Relaxed crystal structures

Ba2AuO3 (C2/m), relaxed in r2SCAN:
{"group": "C2/m", "cell": {"a": 5.942, "b": 13.034, "c": 5.941, "beta": 101.94}, "sites": [["Ba", "4g", 0, 0.3548, 0], ["Ba", "4h", 0, 0.1452, 0.5], ["Au", "2a", 0, 0, 0], ["Au", "2d", 0, 0.5, 0.5], ["O", "4g", 0, 0.1565, 0], ["O", "4h", 0, 0.3427, 0.5], ["O", "4i", 0.7821, 0, 0.2142]]}

Ba3AgCuO5 (C2/c), relaxed in r2SCAN:
{"group": "C2/c", "cell": {"a": 5.687, "b": 21.339, "c": 7.43, "beta": 130.84}, "sites": [["Ba", "4e", 0, 0.5001, 0.25], ["Ba", "4e", 0, 0.3139, 0.25], ["Ba", "4e", 0, 0.6841, 0.25], ["Cu", "4e", 0, 0.0962, 0.25], ["Ag", "4e", 0, 0.906, 0.25], ["O", "4e", 0, 0.0071, 0.25], ["O", "4e", 0, 0.1848, 0.25], ["O", "4e", 0, 0.8064, 0.25], ["O", "8f", 0.5676, 0.0963, 0.0284]]}

Ba2AgCuO4 (I4/mmm), relaxed in r2SCAN:
{"group": "I4/mmm", "cell": {"a": 5.866, "c": 7.422}, "sites": [["Ba", "4d", 0, 0.5, 0.25], ["Cu", "2a", 0, 0, 0], ["Ag", "2b", 0, 0, 0.5], ["O", "8h", 0.2291, 0.2291, 0]]}

Ba3AgAuO5 (C2/c), relaxed in r2SCAN:
{"group": "C2/c", "cell": {"a": 5.781, "b": 21.748, "c": 7.405, "beta": 129.82}, "sites": [["Ba", "4e", 0, 0.5002, 0.25], ["Ba", "4e", 0, 0.3138, 0.25], ["Ba", "4e", 0, 0.6857, 0.25], ["Au", "4e", 0, 0.0965, 0.25], ["Ag", "4e", 0, 0.9023, 0.25], ["O", "4e", 0, 0.0028, 0.25], ["O", "4e", 0, 0.1904, 0.25], ["O", "4e", 0, 0.8039, 0.25], ["O", "8f", 0.5451, 0.0961, 0.0175]]}

Tl2BaO2 (R-3m), relaxed in r2SCANh:
{"group": "R-3m", "cell": {"a": 3.756, "c": 28.368}, "sites": [["Ba", "3a", 0, 0, 0], ["O", "6c", 0, 0, 0.3889], ["Tl", "6c", 0, 0, 0.2259]]}

BaGaSbO (P63mc), relaxed in r2SCAN:
{"group": "P6_3mc", "cell": {"a": 4.338, "c": 12.821}, "sites": [["Ba", "2b", "1/3", "2/3", 0.3024], ["Ga", "2a", 0, 0, 0.0983], ["Sb", "2b", "1/3", "2/3", 0.0203], ["O", "2a", 0, 0, 0.2436]]}

BaGaSbO (Pmn21), no spin, relaxed in r2SCAN:
{"group": "Pmn2_1", "cell": {"a": 4.304, "b": 6.842, "c": 7.08}, "sites": [["Ba", "2a", 0, 0.6006, 0.2], ["Ga", "2a", 0, 0.1019, -0.0053], ["Sb", "2a", 0, 0.1029, 0.378], ["O", "2a", 0, 0.3584, 0.9091]]}

BaGaSbO (Pmn21), relaxed in r2SCAN:
{"group": "Pmn2_1", "cell": {"a": 4.303, "b": 6.844, "c": 7.077}, "sites": [["Ba", "2a", 0, 0.6004, 0.2], ["Ga", "2a", 0, 0.1019, 0.9949], ["Sb", "2a", 0, 0.1028, 0.3782], ["O", "2a", 0, 0.3582, 0.909]]}

BaInSbO (Pmn21), relaxed in r2SCAN:
{"group": "Pmn2_1", "cell": {"a": 4.457, "b": 7.08, "c": 7.252}, "sites": [["Ba", "2a", 0, 0.5928, 0.205], ["In", "2a", 0, 0.1016, 1.0007], ["Sb", "2a", 0, 0.1167, 0.3926], ["O", "2a", 0, 0.3792, 0.9044]]}

BaGaSbO (Pmc21), relaxed in r2SCAN:
{"group": "Pmc2_1", "cell": {"a": 4.317, "b": 6.876, "c": 14.086}, "sites": [["Ga", "2a", 0, 0.0074, 0], ["Sb", "2a", 0, -0.0029, 0.1918], ["O", "2a", 0, 0.261, 0.9543], ["Ba", "2a", 0, 0.4889, 0.1032], ["Ga", "2b", 0.5, 0.1981, 0.2521], ["Sb", "2b", 0.5, 0.1997, 0.4449], ["O", "2b", 0.5, 0.4521, 0.2071], ["Ba", "2b", 0.5, 0.6977, 0.3508]]}

BaGaSbO (Cmcm), relaxed in r2SCAN:
{"group": "Cmcm", "cell": {"a": 4.343, "b": 14.194, "c": 6.242}, "sites": [["Ba", "4c", 0, 0.4047, 0.25], ["Ga", "4c", 0, 0.0869, 0.25], ["Sb", "4c", 0, 0.6908, 0.25], ["O", "4a", 0, 0, 0]]}

BaGaSbO (R3m), relaxed in r2SCAN:
{"group": "R3m", "cell": {"a": 4.336, "c": 19.326}, "sites": [["Ba", "3a", 0, 0, 0.8028], ["Ga", "3a", 0, 0, 0.0008], ["Sb", "3a", 0, 0, 0.6149], ["O", "3a", 0, 0, 0.097]]}

BaGaSbO (Pmn21), relaxed in r2SCAN:
{"group": "Pmn2_1", "cell": {"a": 4.326, "b": 6.882, "c": 21.095}, "sites": [["Ga", "2a", 0, 0.9087, 0], ["Sb", "2a", 0, 0.9003, 0.1284], ["O", "2a", 0, 0.1615, 0.9691], ["Ba", "2a", 0, 0.3926, 0.0676], ["Ga", "2a", 0, 0.8967, 0.6667], ["Sb", "2a", 0, 0.9052, 0.7946], ["O", "2a", 0, 0.6438, 0.6359], ["Ba", "2a", 0, 0.4134, 0.7344], ["Ga", "2a", 0, 0.2964, 0.3342], ["Sb", "2a", 0, 0.2981, 0.4629], ["O", "2a", 0, 0.5497, 0.3037], ["Ba", "2a", 0, 0.7961, 0.4]]}
